Relaxed structures from a DFT study of interstitial C at the Σ7 (321)[-111] symmetric tilt grain boundary in CsCl-type RuAl

They can include metastable forms and reference structures, such as a clean host or a free molecule. Learned potentials proposed many of the starting structures, and made any amorphous part.

A periodic cell (90 Al, 1 C and 90 Ru atoms), relaxed in r2SCAN with the first 24 atoms held:
181
Lattice="8.6113 -6.4441 0 6.889 6.4441 0 0 0 24.3946" pbc="T T T"
Ru 3.424 -1.049 1.202
Ru 8.591 -1.049 1.202
Ru 13.757 -1.049 1.202
Al 6.037 -1.088 1.291
Al 11.203 -1.088 1.291
Al 7.759 5.356 1.291
Al 5.936 -0.895 22.916
Al 11.103 -0.895 22.916
Al 7.659 5.549 22.916
Ru 3.324 -0.909 22.984
Ru 8.491 -0.909 22.984
Ru 13.658 -0.909 22.984
Al 4.276 -3.051 24.081
Al 9.443 -3.051 24.081
Al 5.999 3.393 24.081
Ru 6.864 -3.088 24.207
Ru 12.03 -3.088 24.207
Ru 8.586 3.356 24.207
Al 7.646 -5.486 24.324
Al 4.201 0.958 24.324
Al 9.368 0.958 24.324
Ru 1.652 1.001 24.379
Ru 6.818 1.001 24.379
Ru 11.985 1.001 24.379
Ru 8.757 -5.134 2.072
Ru 5.315 1.31 2.07
Ru 10.481 1.309 2.072
Al 2.764 1.307 2.176
Al 7.931 1.306 2.178
Al 13.098 1.305 2.18
Ru 5.101 -2.885 2.698
Ru 10.269 -2.884 2.699
Ru 6.823 3.559 2.699
Al 7.689 -2.852 2.752
Al 4.244 3.593 2.752
Al 9.411 3.592 2.752
Al 4.339 -0.551 3.624
Al 9.505 -0.551 3.626
Ru 1.745 -0.548 3.614
Ru 6.911 -0.549 3.614
Ru 12.078 -0.548 3.617
Al 14.673 -0.549 3.626
Ru 3.52 1.776 4.445
Ru 8.688 1.776 4.448
Ru 6.965 -4.667 4.453
Al 9.555 -4.678 4.473
Al 6.111 1.767 4.475
Al 11.278 1.768 4.477
Al 6.025 -2.395 5.15
Al 11.194 -2.393 5.148
Al 7.748 4.049 5.147
Ru 3.46 -2.385 5.166
Ru 8.625 -2.387 5.167
Ru 5.184 4.06 5.166
Al 2.628 -0.081 6
Ru 5.212 -0.086 5.997
Al 7.794 -0.084 5.999
Ru 10.379 -0.083 6
Al 12.963 -0.081 6.006
Ru 6.936 6.362 6.003
Al 7.834 -4.217 6.846
Ru 10.403 -4.216 6.829
Al 4.384 2.225 6.823
Ru 6.96 2.224 6.833
Al 9.554 2.227 6.838
Ru 12.124 2.227 6.838
Al 4.327 -1.923 7.55
Al 9.497 -1.924 7.547
Al 6.052 4.524 7.549
Ru 8.637 4.507 7.548
Ru 6.917 -1.941 7.556
Ru 12.084 -1.939 7.556
Al 0.927 0.384 8.383
Ru 3.51 0.383 8.382
Al 6.081 0.361 8.376
Ru 8.674 0.376 8.377
Al 11.246 0.36 8.381
Ru 13.842 0.388 8.389
Al 6.165 -3.738 9.243
Al 11.325 -3.748 9.224
Ru 5.274 2.691 9.226
Al 7.883 2.7 9.229
Ru 10.452 2.697 9.25
Ru 8.741 -3.736 9.26
Al 2.556 -1.48 9.86
Al 7.722 -1.498 9.877
Al 12.895 -1.49 9.864
Ru 6.902 4.979 9.944
Ru 5.159 -1.496 9.956
Ru 10.329 -1.509 9.963
Al 7.886 -5.506 10.715
Al 4.429 0.896 10.714
Al 9.583 0.898 10.705
Ru 1.878 0.925 10.797
Ru 7.032 0.869 10.756
Ru 12.183 0.905 10.76
Al 6.169 3.073 11.591
Al 11.263 3.065 11.845
Al 9.544 -3.376 11.927
Ru 6.934 -3.353 12.023
Ru 8.671 3.114 12.002
Ru 3.461 -1.014 12.143
Al 6.085 -0.968 12.125
Ru 13.762 -0.963 12.139
Al 11.233 -0.95 12.125
Ru 3.54 3.051 12.121
Al 7.8 5.52 12.119
Ru 8.641 -0.99 12.158
Ru 1.727 1.027 13.428
Ru 6.891 1.049 13.374
Ru 12.054 1.068 13.392
C 5.307 4.016 13.352
Al 7.743 -5.424 13.498
Al 4.277 0.971 13.513
Al 9.444 1.072 13.489
Ru 5.042 -1.352 14.288
Ru 10.184 -1.316 14.29
Ru 6.828 5.079 14.308
Al 2.451 -1.312 14.389
Al 7.575 -1.304 14.373
Al 12.69 -1.161 14.453
Ru 8.651 -3.573 14.899
Ru 5.148 2.877 14.879
Ru 10.394 2.87 14.917
Al 6.086 -3.604 14.97
Al 11.197 -3.592 14.994
Al 7.813 2.82 14.981
Al 6.002 0.516 15.824
Ru 8.583 0.544 15.828
Ru 3.432 0.564 15.841
Al 0.833 0.555 15.859
Al 11.146 0.564 15.854
Ru 13.76 0.572 15.853
Al 4.224 -1.764 16.692
Ru 6.818 -1.779 16.666
Al 9.39 -1.772 16.689
Ru 11.982 -1.779 16.679
Al 5.949 4.692 16.692
Ru 8.538 4.664 16.669
Ru 10.311 -4.054 17.401
Al 7.755 -4.036 17.381
Al 4.283 2.392 17.423
Ru 6.849 2.391 17.36
Al 9.468 2.394 17.371
Ru 12.037 2.394 17.393
Ru 8.566 -6.355 18.227
Al 2.542 0.082 18.219
Ru 5.126 0.083 18.218
Al 7.704 0.092 18.214
Ru 10.285 0.085 18.222
Al 12.87 0.088 18.225
Ru 3.378 -2.222 19.063
Al 5.948 -2.22 19.06
Ru 8.543 -2.216 19.06
Al 11.114 -2.224 19.068
Ru 5.101 4.229 19.06
Al 7.669 4.218 19.056
Ru 6.862 -4.5 19.779
Al 9.451 -4.513 19.777
Ru 3.415 1.936 19.793
Al 6.008 1.931 19.762
Ru 8.583 1.941 19.776
Al 11.173 1.929 19.77
Ru 1.673 -0.377 20.601
Al 4.267 -0.358 20.599
Ru 6.839 -0.373 20.601
Al 9.43 -0.354 20.602
Ru 12.005 -0.373 20.603
Al 14.597 -0.355 20.605
Ru 5.051 -2.69 21.478
Al 7.619 -2.703 21.456
Ru 10.216 -2.688 21.478
Al 4.174 3.742 21.456
Al 9.34 3.74 21.457
Ru 6.772 3.753 21.475
Al 2.621 1.494 22.108
Al 7.791 1.493 22.1
Al 12.956 1.493 22.102
Ru 8.63 -4.94 22.182
Ru 5.189 1.504 22.18
Ru 10.354 1.504 22.181

A slab (90 Al, 1 C and 90 Ru atoms, net moment 6.3 μB), relaxed in r2SCAN with the first 24 atoms held:
181
Lattice="8.6113 -6.4441 0 6.889 6.4441 0 0 0 36.19" pbc="T T F"
Al 6.046 -1.102 15.931
Al 11.212 -1.102 15.931
Al 7.768 5.342 15.931
Ru 3.434 -1.059 16.024
Ru 8.601 -1.059 16.024
Ru 13.768 -1.059 16.024
Ru 1.659 0.991 17.229
Ru 6.826 0.991 17.229
Ru 11.992 0.991 17.229
Al 7.652 -5.491 17.29
Al 4.207 0.953 17.29
Al 9.374 0.953 17.29
Ru 6.867 -3.093 17.421
Ru 12.033 -3.093 17.421
Ru 8.589 3.351 17.421
Al 4.282 -3.061 17.555
Al 9.449 -3.061 17.555
Al 6.005 3.383 17.555
Ru 3.332 -0.911 18.633
Ru 8.499 -0.911 18.633
Ru 13.665 -0.911 18.633
Al 5.945 -0.894 18.704
Al 11.111 -0.894 18.704
Al 7.667 5.55 18.704
Al 7.63 -5.662 6.506
Al 4.186 0.782 6.506
Al 9.352 0.781 6.506
Ru 1.624 0.767 6.578
Ru 6.79 0.767 6.578
Ru 11.957 0.767 6.578
Ru 5.245 -1.434 7.225
Ru 10.412 -1.434 7.225
Ru 6.967 5.01 7.225
Al 2.676 -1.514 7.281
Al 7.843 -1.514 7.281
Al 13.009 -1.514 7.281
Ru 8.777 -3.81 7.876
Ru 5.333 2.634 7.876
Ru 10.499 2.634 7.876
Al 6.172 -3.741 7.994
Al 11.339 -3.741 7.994
Al 7.894 2.703 7.994
Ru 3.468 0.366 8.843
Ru 8.634 0.366 8.843
Ru 13.801 0.366 8.843
Al 0.882 0.33 8.905
Al 6.049 0.33 8.906
Al 11.216 0.33 8.906
Ru 6.951 -1.951 9.628
Ru 12.118 -1.951 9.628
Al 4.359 -1.943 9.615
Al 9.526 -1.943 9.615
Al 6.081 4.501 9.615
Ru 8.673 4.493 9.628
Al 7.851 -4.228 10.344
Al 4.406 2.216 10.344
Al 9.573 2.216 10.344
Ru 10.42 -4.227 10.375
Ru 6.975 2.217 10.375
Ru 12.142 2.217 10.375
Al 2.617 -0.106 11.22
Ru 5.198 -0.101 11.215
Al 7.784 -0.106 11.22
Ru 10.365 -0.101 11.215
Al 12.951 -0.106 11.22
Ru 6.92 6.343 11.215
Ru 3.466 -2.401 12.016
Al 6.037 -2.399 12.049
Ru 8.633 -2.401 12.016
Al 11.204 -2.398 12.049
Ru 5.188 4.043 12.016
Al 7.759 4.046 12.049
Al 9.551 -4.682 12.733
Al 6.107 1.762 12.733
Al 11.274 1.762 12.733
Ru 6.961 -4.679 12.751
Ru 3.516 1.765 12.75
Ru 8.683 1.765 12.75
Ru 1.737 -0.558 13.602
Al 4.332 -0.571 13.589
Ru 6.904 -0.558 13.602
Al 9.499 -0.571 13.589
Ru 12.071 -0.558 13.602
Al 14.665 -0.571 13.589
Al 7.701 -2.862 14.444
Al 4.257 3.582 14.444
Al 9.423 3.582 14.444
Ru 5.108 -2.897 14.514
Ru 10.275 -2.896 14.514
Ru 6.831 3.548 14.514
Al 2.777 1.298 15.032
Al 7.944 1.297 15.032
Al 13.111 1.297 15.032
Ru 8.77 -5.15 15.141
Ru 5.326 1.294 15.142
Ru 10.492 1.294 15.141
Ru 8.639 -4.948 19.432
Ru 5.195 1.496 19.433
Ru 10.361 1.496 19.433
Al 2.627 1.493 19.51
Al 7.794 1.493 19.51
Al 12.96 1.494 19.509
Ru 5.069 -2.689 20.149
Al 7.638 -2.706 20.172
Ru 10.235 -2.687 20.15
Al 4.194 3.738 20.172
Al 9.361 3.738 20.172
Ru 6.792 3.755 20.151
Ru 1.687 -0.379 21.029
Al 4.282 -0.358 21.027
Ru 6.854 -0.378 21.028
Al 9.449 -0.357 21.03
Ru 12.021 -0.379 21.028
Al 14.613 -0.36 21.023
Ru 6.864 -4.51 21.832
Al 9.451 -4.517 21.838
Ru 3.42 1.935 21.834
Al 6.007 1.925 21.842
Ru 8.588 1.937 21.835
Al 11.173 1.925 21.84
Ru 3.396 -2.214 22.577
Al 5.969 -2.22 22.578
Ru 8.563 -2.214 22.576
Al 11.138 -2.218 22.583
Ru 5.119 4.228 22.575
Al 7.694 4.223 22.588
Ru 8.573 -6.36 23.417
Al 2.551 0.08 23.417
Ru 5.131 0.086 23.427
Al 7.72 0.083 23.415
Ru 10.301 0.088 23.433
Al 12.883 0.078 23.417
Al 7.727 -4.051 24.208
Ru 10.308 -4.062 24.214
Al 4.283 2.393 24.215
Ru 6.864 2.383 24.219
Al 9.452 2.397 24.216
Ru 12.028 2.38 24.218
Al 4.26 -1.759 24.979
Ru 6.842 -1.765 24.975
Al 9.423 -1.772 24.975
Ru 12.007 -1.766 24.992
Al 5.982 4.681 24.974
Ru 8.574 4.686 24.997
Al 0.84 0.536 25.794
Ru 3.418 0.542 25.815
Al 6.034 0.544 25.82
Ru 8.602 0.541 25.806
Ru 13.755 0.545 25.804
Al 11.192 0.554 25.849
Al 6.006 -3.61 26.606
Ru 8.59 -3.624 26.592
Al 11.169 -3.61 26.606
Ru 5.149 2.841 26.596
Al 7.739 2.847 26.591
Ru 10.32 2.859 26.594
Al 7.706 -1.349 27.316
Al 12.877 -1.31 27.332
Al 2.539 -1.3 27.389
Ru 5.135 -1.305 27.361
Ru 10.304 -1.319 27.357
Ru 6.85 5.148 27.35
Al 4.492 0.987 28.096
Al 7.721 -5.446 28.212
Al 9.574 1.02 28.166
Ru 1.645 1.036 28.292
Ru 7.04 0.974 28.291
Ru 12.104 1.006 28.326
Al 9.391 -3.083 28.92
Al 6.025 3.255 28.938
Al 4.263 -3.116 28.971
Ru 6.844 -3.12 28.988
Ru 8.589 3.296 28.967
Ru 3.391 3.158 29.082
Ru 8.471 -0.815 29.641
C 3.085 1.307 29.612
Ru 13.627 -0.968 29.66
Al 5.901 -0.871 29.689
Al 11.048 -0.881 29.694
Ru 3.342 -0.606 29.739
Al 7.617 5.484 29.676

A slab (90 Al, 1 C and 90 Ru atoms, net moment 7.3 μB), relaxed in r2SCAN with the first 24 atoms held:
181
Lattice="8.6113 -6.4441 0 6.889 6.4441 0 0 0 36.19" pbc="T T F"
Al 6.046 -1.102 15.931
Al 11.212 -1.102 15.931
Al 7.768 5.342 15.931
Ru 3.434 -1.059 16.024
Ru 8.601 -1.059 16.024
Ru 13.768 -1.059 16.024
Ru 1.659 0.991 17.229
Ru 6.826 0.991 17.229
Ru 11.992 0.991 17.229
Al 7.652 -5.491 17.29
Al 4.207 0.953 17.29
Al 9.374 0.953 17.29
Ru 6.867 -3.093 17.421
Ru 12.033 -3.093 17.421
Ru 8.589 3.351 17.421
Al 4.282 -3.061 17.555
Al 9.449 -3.061 17.555
Al 6.005 3.383 17.555
Ru 3.332 -0.911 18.633
Ru 8.499 -0.911 18.633
Ru 13.665 -0.911 18.633
Al 5.945 -0.894 18.704
Al 11.111 -0.894 18.704
Al 7.667 5.55 18.704
Al 7.623 -5.661 6.505
Al 4.179 0.784 6.505
Al 9.345 0.784 6.505
Ru 1.617 0.769 6.577
Ru 6.783 0.769 6.577
Ru 11.95 0.769 6.577
Ru 5.239 -1.432 7.224
Ru 10.405 -1.432 7.224
Ru 6.961 5.012 7.224
Al 2.67 -1.512 7.28
Al 7.836 -1.512 7.28
Al 13.003 -1.512 7.281
Ru 8.771 -3.808 7.875
Ru 5.327 2.636 7.875
Ru 10.494 2.636 7.875
Al 6.166 -3.739 7.993
Al 11.333 -3.739 7.993
Al 7.888 2.705 7.993
Ru 3.462 0.368 8.843
Ru 8.629 0.368 8.843
Ru 13.795 0.368 8.843
Al 0.877 0.331 8.905
Al 6.043 0.331 8.905
Al 11.21 0.331 8.905
Al 4.353 -1.941 9.614
Ru 6.946 -1.95 9.628
Al 9.52 -1.941 9.614
Ru 12.112 -1.95 9.628
Al 6.076 4.503 9.614
Ru 8.668 4.494 9.628
Al 7.846 -4.226 10.344
Al 4.401 2.218 10.344
Al 9.568 2.218 10.344
Ru 10.415 -4.226 10.375
Ru 6.97 2.218 10.375
Ru 12.137 2.218 10.375
Al 2.613 -0.104 11.22
Ru 5.193 -0.099 11.215
Al 7.78 -0.104 11.22
Ru 10.36 -0.099 11.215
Al 12.946 -0.104 11.22
Ru 6.916 6.345 11.215
Ru 3.462 -2.4 12.016
Al 6.033 -2.397 12.049
Ru 8.629 -2.4 12.016
Al 11.199 -2.397 12.049
Ru 5.184 4.044 12.016
Al 7.755 4.047 12.049
Al 9.548 -4.681 12.732
Ru 3.512 1.766 12.75
Al 6.103 1.763 12.732
Al 11.27 1.763 12.732
Ru 6.957 -4.678 12.75
Ru 8.679 1.766 12.75
Ru 1.734 -0.557 13.602
Al 4.329 -0.57 13.588
Ru 6.901 -0.557 13.602
Al 9.495 -0.57 13.588
Ru 12.068 -0.557 13.602
Al 14.662 -0.57 13.588
Al 7.698 -2.862 14.444
Al 4.254 3.583 14.444
Al 9.421 3.583 14.444
Ru 5.105 -2.896 14.514
Ru 10.272 -2.896 14.513
Ru 6.828 3.548 14.514
Al 2.775 1.298 15.031
Al 7.942 1.297 15.031
Al 13.109 1.297 15.032
Ru 8.768 -5.15 15.141
Ru 5.323 1.294 15.141
Ru 10.49 1.295 15.141
Ru 8.64 -4.949 19.432
Ru 5.196 1.494 19.434
Ru 10.362 1.495 19.434
Al 2.629 1.493 19.511
Al 7.794 1.491 19.508
Al 12.961 1.492 19.508
Ru 5.069 -2.689 20.15
Ru 10.238 -2.689 20.148
Ru 6.793 3.753 20.148
Al 7.64 -2.707 20.17
Al 4.196 3.737 20.172
Al 9.362 3.736 20.17
Ru 1.69 -0.38 21.027
Al 4.285 -0.359 21.031
Ru 6.857 -0.38 21.029
Al 9.453 -0.36 21.03
Ru 12.024 -0.38 21.028
Al 14.618 -0.362 21.028
Ru 6.867 -4.512 21.829
Al 9.452 -4.522 21.834
Ru 3.425 1.935 21.837
Al 6.011 1.924 21.844
Ru 8.589 1.932 21.831
Al 11.175 1.922 21.84
Ru 3.398 -2.218 22.573
Al 5.97 -2.224 22.575
Ru 8.566 -2.215 22.575
Al 11.14 -2.221 22.58
Ru 5.121 4.226 22.577
Al 7.692 4.218 22.575
Ru 8.585 -6.363 23.429
Al 2.562 0.075 23.418
Ru 5.142 0.086 23.432
Al 7.73 0.084 23.419
Ru 10.309 0.084 23.433
Al 12.894 0.08 23.416
Al 7.727 -4.055 24.202
Ru 10.306 -4.072 24.203
Al 4.292 2.395 24.224
Ru 6.867 2.378 24.224
Al 9.453 2.388 24.207
Ru 12.032 2.377 24.218
Al 4.256 -1.766 24.968
Ru 6.84 -1.764 24.972
Al 9.433 -1.765 24.98
Ru 12.011 -1.759 24.983
Al 5.976 4.675 24.984
Ru 8.561 4.672 24.97
Al 0.867 0.533 25.842
Ru 3.441 0.541 25.812
Ru 8.608 0.542 25.814
Ru 13.771 0.541 25.805
Al 6.035 0.557 25.849
Al 11.202 0.542 25.855
Al 11.164 -3.613 26.549
Al 6.017 -3.61 26.604
Ru 8.604 -3.616 26.573
Ru 5.147 2.844 26.632
Al 7.742 2.832 26.612
Ru 10.327 2.838 26.582
Al 2.526 -1.326 27.289
Ru 5.121 -1.3 27.347
Al 7.701 -1.345 27.285
Al 12.865 -1.319 27.333
Ru 10.295 -1.31 27.388
Ru 6.832 5.141 27.376
Al 7.808 -5.395 28.163
Al 4.381 1.008 28.206
Al 9.545 1.043 28.187
Ru 1.814 0.979 28.315
Ru 6.99 0.958 28.33
Ru 12.131 0.989 28.318
Al 4.343 -3.172 28.923
Al 9.466 -3.181 28.915
Al 6.085 3.257 28.949
Ru 12.034 -3.151 29.038
Ru 6.903 -3.095 28.986
Ru 8.642 3.349 28.986
Ru 3.28 -0.909 29.626
Ru 8.439 -0.869 29.609
Al 5.829 -0.88 29.698
Ru 13.644 -0.909 29.719
Al 10.991 -0.814 29.738
Al 7.598 5.564 29.71
C 12.537 -2.135 30.503

A slab (90 Al and 90 Ru atoms, net moment 9.4 μB), relaxed in r2SCAN with the first 24 atoms held:
180
Lattice="8.6113 -6.4441 0 6.889 6.4441 0 0 0 36.19" pbc="T T F"
Al 6.046 -1.102 15.931
Al 11.212 -1.102 15.931
Al 7.768 5.342 15.931
Ru 3.434 -1.059 16.024
Ru 8.601 -1.059 16.024
Ru 13.768 -1.059 16.024
Ru 1.659 0.991 17.229
Ru 6.826 0.991 17.229
Ru 11.992 0.991 17.229
Al 7.652 -5.491 17.29
Al 4.207 0.953 17.29
Al 9.374 0.953 17.29
Ru 6.867 -3.093 17.421
Ru 12.033 -3.093 17.421
Ru 8.589 3.351 17.421
Al 4.282 -3.061 17.555
Al 9.449 -3.061 17.555
Al 6.005 3.383 17.555
Ru 3.332 -0.911 18.633
Ru 8.499 -0.911 18.633
Ru 13.665 -0.911 18.633
Al 5.945 -0.894 18.704
Al 11.111 -0.894 18.704
Al 7.667 5.55 18.704
Al 7.63 -5.663 6.505
Al 4.186 0.781 6.505
Al 9.353 0.781 6.505
Ru 1.624 0.767 6.578
Ru 6.79 0.767 6.578
Ru 11.957 0.767 6.578
Ru 5.246 -1.435 7.225
Ru 10.412 -1.435 7.225
Ru 6.968 5.009 7.225
Al 2.677 -1.514 7.281
Al 7.843 -1.514 7.281
Al 13.01 -1.514 7.281
Ru 8.778 -3.811 7.876
Ru 5.334 2.633 7.876
Ru 10.501 2.633 7.876
Al 6.173 -3.741 7.993
Al 11.34 -3.741 7.994
Al 7.895 2.703 7.994
Ru 3.468 0.365 8.843
Ru 8.635 0.365 8.843
Ru 13.802 0.365 8.843
Al 0.883 0.329 8.906
Al 6.05 0.329 8.906
Al 11.217 0.329 8.906
Ru 6.952 -1.952 9.628
Ru 12.119 -1.952 9.628
Al 4.36 -1.943 9.614
Al 9.527 -1.943 9.614
Al 6.082 4.501 9.614
Ru 8.674 4.492 9.628
Al 7.851 -4.228 10.344
Al 4.407 2.216 10.344
Al 9.574 2.216 10.344
Ru 10.421 -4.228 10.375
Ru 6.976 2.216 10.375
Ru 12.143 2.216 10.375
Al 2.618 -0.106 11.22
Ru 5.199 -0.101 11.215
Al 7.785 -0.106 11.22
Ru 10.366 -0.101 11.215
Al 12.952 -0.106 11.22
Ru 6.921 6.343 11.215
Ru 3.467 -2.401 12.016
Al 6.038 -2.399 12.049
Ru 8.633 -2.401 12.016
Al 11.204 -2.399 12.049
Ru 5.189 4.043 12.016
Al 7.76 4.045 12.049
Al 9.552 -4.683 12.733
Al 6.108 1.762 12.733
Al 11.274 1.762 12.733
Ru 6.961 -4.679 12.75
Ru 3.517 1.765 12.75
Ru 8.684 1.765 12.75
Ru 1.737 -0.558 13.602
Al 4.332 -0.571 13.589
Ru 6.904 -0.558 13.602
Al 9.499 -0.571 13.589
Ru 12.071 -0.558 13.602
Al 14.666 -0.571 13.589
Al 7.702 -2.862 14.444
Al 4.257 3.582 14.444
Al 9.424 3.582 14.444
Ru 5.109 -2.897 14.514
Ru 10.276 -2.897 14.514
Ru 6.831 3.547 14.514
Al 2.777 1.297 15.032
Al 7.944 1.297 15.032
Al 13.111 1.297 15.032
Ru 8.77 -5.15 15.141
Ru 5.326 1.294 15.142
Ru 10.493 1.294 15.141
Ru 8.64 -4.948 19.433
Ru 5.195 1.496 19.433
Ru 10.362 1.496 19.434
Al 2.627 1.492 19.509
Al 7.794 1.492 19.509
Al 12.961 1.492 19.509
Ru 5.068 -2.69 20.148
Ru 10.235 -2.69 20.148
Ru 6.79 3.754 20.148
Al 7.638 -2.706 20.17
Al 4.193 3.738 20.17
Al 9.36 3.738 20.17
Ru 1.688 -0.379 21.029
Al 4.282 -0.359 21.029
Ru 6.855 -0.379 21.029
Al 9.449 -0.359 21.029
Ru 12.022 -0.379 21.029
Al 14.616 -0.359 21.029
Ru 6.865 -4.51 21.832
Al 9.451 -4.52 21.842
Ru 3.421 1.934 21.832
Al 6.007 1.924 21.842
Ru 8.587 1.934 21.832
Al 11.173 1.924 21.842
Ru 3.392 -2.215 22.574
Al 5.965 -2.223 22.574
Ru 8.559 -2.215 22.574
Al 11.131 -2.223 22.574
Ru 5.115 4.229 22.574
Al 7.687 4.221 22.574
Ru 8.58 -6.359 23.431
Al 2.556 0.084 23.42
Ru 5.136 0.085 23.431
Al 7.723 0.083 23.42
Ru 10.303 0.085 23.431
Al 12.89 0.084 23.42
Al 7.729 -4.051 24.211
Ru 10.307 -4.064 24.221
Al 4.284 2.393 24.211
Ru 6.862 2.38 24.221
Al 9.451 2.393 24.211
Ru 12.029 2.38 24.221
Al 4.249 -1.766 24.972
Ru 6.83 -1.765 24.973
Al 9.415 -1.766 24.972
Ru 11.997 -1.765 24.972
Al 5.971 4.678 24.972
Ru 8.552 4.679 24.972
Al 0.864 0.547 25.844
Ru 3.436 0.548 25.815
Al 6.031 0.547 25.844
Ru 8.603 0.548 25.815
Al 11.198 0.547 25.844
Ru 13.77 0.548 25.814
Al 6.013 -3.605 26.61
Ru 8.601 -3.61 26.594
Al 11.179 -3.605 26.609
Ru 5.156 2.834 26.594
Al 7.735 2.84 26.61
Ru 10.323 2.834 26.594
Al 2.516 -1.329 27.285
Al 7.683 -1.329 27.285
Al 12.85 -1.329 27.285
Ru 5.103 -1.295 27.357
Ru 10.27 -1.295 27.358
Ru 6.825 5.149 27.357
Al 7.804 -5.403 28.2
Al 4.36 1.041 28.201
Al 9.526 1.041 28.201
Ru 1.802 0.967 28.323
Ru 6.968 0.967 28.323
Ru 12.135 0.967 28.323
Al 4.336 -3.183 28.937
Al 9.503 -3.183 28.937
Al 6.059 3.261 28.937
Ru 6.902 -3.088 28.988
Ru 12.069 -3.087 28.989
Ru 8.625 3.357 28.988
Ru 3.26 -0.9 29.62
Ru 8.427 -0.9 29.62
Ru 13.593 -0.901 29.62
Al 5.822 -0.876 29.696
Al 10.988 -0.875 29.696
Al 7.544 5.569 29.696
